Relaxed point defects in Cr5Si3 (I4/mcm)

Each is one defect in a periodic cell, named by the atoms that it adds and removes. Nearby atoms may have rearranged, and its site needn't be the most stable one. Unless it was free, the lattice is the bulk crystal's, which may come from another functional.

One Cr vacancy (Cr49Si30), relaxed in PBEsol:
79
Lattice="-4.4917 -4.4917 -6.7957 0 8.9834 -4.5305 8.9834 8.9834 -9.061" pbc="T T T"
Cr 4.524 9.012 -16.995
Si 3.18 7.4 -15.858
Cr 2.075 9.612 -15.859
Cr 3.803 11.425 -15.855
Cr 6.544 12.818 -15.856
Si 4.523 4.601 -14.735
Si 0.006 8.966 -14.724
Cr 4.522 9.011 -14.723
Cr 2.451 3.816 -13.592
Si 1.484 5.987 -13.583
Cr -0.704 6.921 -13.579
Si 5.97 7.454 -13.65
Cr 2.055 8.286 -13.599
Si 2.981 10.481 -13.594
Cr 5.165 11.425 -13.591
Si 7.476 11.969 -13.605
Cr 6.549 14.162 -13.586
Cr 8.312 15.94 -13.591
Cr 3.778 6.545 -13.518
Si 4.485 4.492 -12.46
Si -0.008 8.972 -12.46
Cr 4.493 8.973 -12.457
Si 4.494 13.472 -12.456
Cr -0.036 4.501 -12.441
Cr 8.277 11.037 -11.402
Cr -0.668 2.029 -11.324
Si 1.498 2.978 -11.332
Cr -2.45 3.817 -11.325
Cr 2.43 5.168 -11.308
Si -1.65 6.03 -11.329
Cr 5.177 6.552 -11.315
Cr 0.635 6.903 -11.32
Si 2.965 7.468 -11.317
Cr 6.938 8.307 -11.333
Cr 2.047 9.66 -11.325
Si 5.986 10.485 -11.326
Cr 3.808 11.422 -11.323
Cr 6.557 12.787 -11.316
Si 7.478 14.98 -11.331
Cr -0.033 4.504 -10.204
Si 4.492 4.493 -10.191
Cr 4.488 8.972 -10.191
Si 4.498 13.464 -10.191
Cr -2.052 0.668 -9.088
Cr 0.678 2.043 -9.063
Cr -3.831 2.462 -9.083
Si -1.512 2.968 -9.061
Cr 2.433 3.804 -9.065
Cr 3.812 6.542 -9.061
Cr -0.706 6.923 -9.077
Si 6.011 7.48 -9.059
Cr 2.048 8.301 -9.065
Cr 6.937 9.678 -9.06
Si 3.008 10.492 -9.062
Cr 5.234 11.423 -9.06
Si -3.011 -1.536 -8.989
Cr -2.441 5.156 -9.037
Si 1.496 5.999 -9.049
Cr -0.004 4.488 -7.926
Cr 4.49 8.97 -7.931
Cr -2.069 -0.617 -6.794
Si -2.98 1.556 -6.811
Cr -0.68 2.039 -6.795
Si 1.506 2.983 -6.798
Cr 2.444 5.165 -6.793
Si -1.502 6.008 -6.785
Cr 5.174 6.544 -6.795
Cr 0.668 6.948 -6.782
Si 2.982 7.458 -6.79
Cr 2.053 9.64 -6.826
Si -0.01 -0.007 -5.664
Cr 0.001 4.491 -5.664
Cr -2.062 0.683 -4.527
Cr 0.696 2.049 -4.538
Cr 2.436 3.801 -4.518
Si 1.508 6.006 -4.536
Si -0.009 -0.01 -3.399
Cr 0.014 4.487 -3.403
Si 0.031 0.103 -1.126

One Si vacancy (Cr50Si29), relaxed in PBEsol:
79
Lattice="-4.4917 -4.4917 -6.7957 0 8.9834 -4.5305 8.9834 8.9834 -9.061" pbc="T T T"
Cr 4.481 8.984 -16.99
Cr 2.053 9.666 -15.871
Cr 3.82 11.432 -15.897
Cr 6.541 12.799 -15.893
Si 2.977 7.467 -15.844
Si 4.494 13.476 -14.824
Si 0.001 8.982 -14.724
Cr 4.493 8.999 -14.725
Cr 2.407 3.821 -13.626
Si 1.516 6.006 -13.604
Cr 3.82 6.578 -13.62
Cr -0.683 6.931 -13.578
Si 6.004 7.471 -13.591
Cr 2.053 8.31 -13.592
Si 2.985 10.5 -13.604
Cr 5.173 11.431 -13.608
Si 7.474 11.963 -13.594
Cr 6.539 14.15 -13.61
Cr 8.305 15.875 -13.574
Si 4.493 4.495 -12.713
Cr -0.001 4.502 -12.458
Cr 4.495 8.993 -12.461
Si 4.49 13.472 -12.499
Si 1.514 2.985 -11.35
Cr 2.448 5.169 -11.36
Cr 5.175 6.543 -11.354
Cr -0.678 2.054 -11.323
Cr -2.406 3.819 -11.3
Si -1.517 6.006 -11.303
Cr 0.684 6.931 -11.324
Si 2.986 7.475 -11.34
Cr 6.932 8.301 -11.299
Cr 2.051 9.663 -11.317
Si 6 10.489 -11.312
Cr 8.306 11.027 -11.293
Cr 3.812 11.424 -11.335
Cr 6.544 12.791 -11.328
Si 7.469 14.992 -11.349
Cr 0.016 4.492 -10.196
Si 0.003 8.985 -10.154
Cr 4.482 8.98 -10.192
Cr -2.054 0.678 -9.064
Cr 0.681 2.054 -9.065
Cr -3.819 2.406 -9.087
Si -1.515 2.982 -9.072
Cr 2.449 3.818 -9.086
Cr -2.4 5.17 -9.078
Si 1.512 6.001 -9.058
Cr 3.813 6.54 -9.079
Si 6.004 7.471 -9.061
Cr 5.165 11.422 -9.06
Si -2.985 -1.514 -9.037
Cr -0.675 6.936 -9.042
Cr 2.044 8.302 -9.045
Cr 6.897 9.655 -9.033
Si 2.975 10.491 -9.049
Si 0 0.002 -7.914
Cr 0.01 4.486 -7.929
Cr 4.476 8.982 -7.927
Si -0.001 8.981 -7.829
Cr -3.821 -2.407 -6.761
Cr -2.05 -0.675 -6.777
Si -2.983 1.512 -6.808
Cr -0.681 2.05 -6.794
Si 1.512 2.98 -6.796
Cr 2.441 5.173 -6.798
Si -1.504 5.995 -6.796
Cr 5.167 6.542 -6.814
Cr 0.676 6.934 -6.76
Si 2.98 7.475 -6.784
Cr 2.043 9.656 -6.756
Cr 0.006 4.482 -5.662
Si 4.489 4.492 -5.678
Cr -2.048 0.679 -4.513
Cr 0.674 2.043 -4.505
Cr 2.438 3.81 -4.526
Si 1.51 6.007 -4.519
Cr -0.001 4.475 -3.395
Si -0.003 -0.001 -0.878
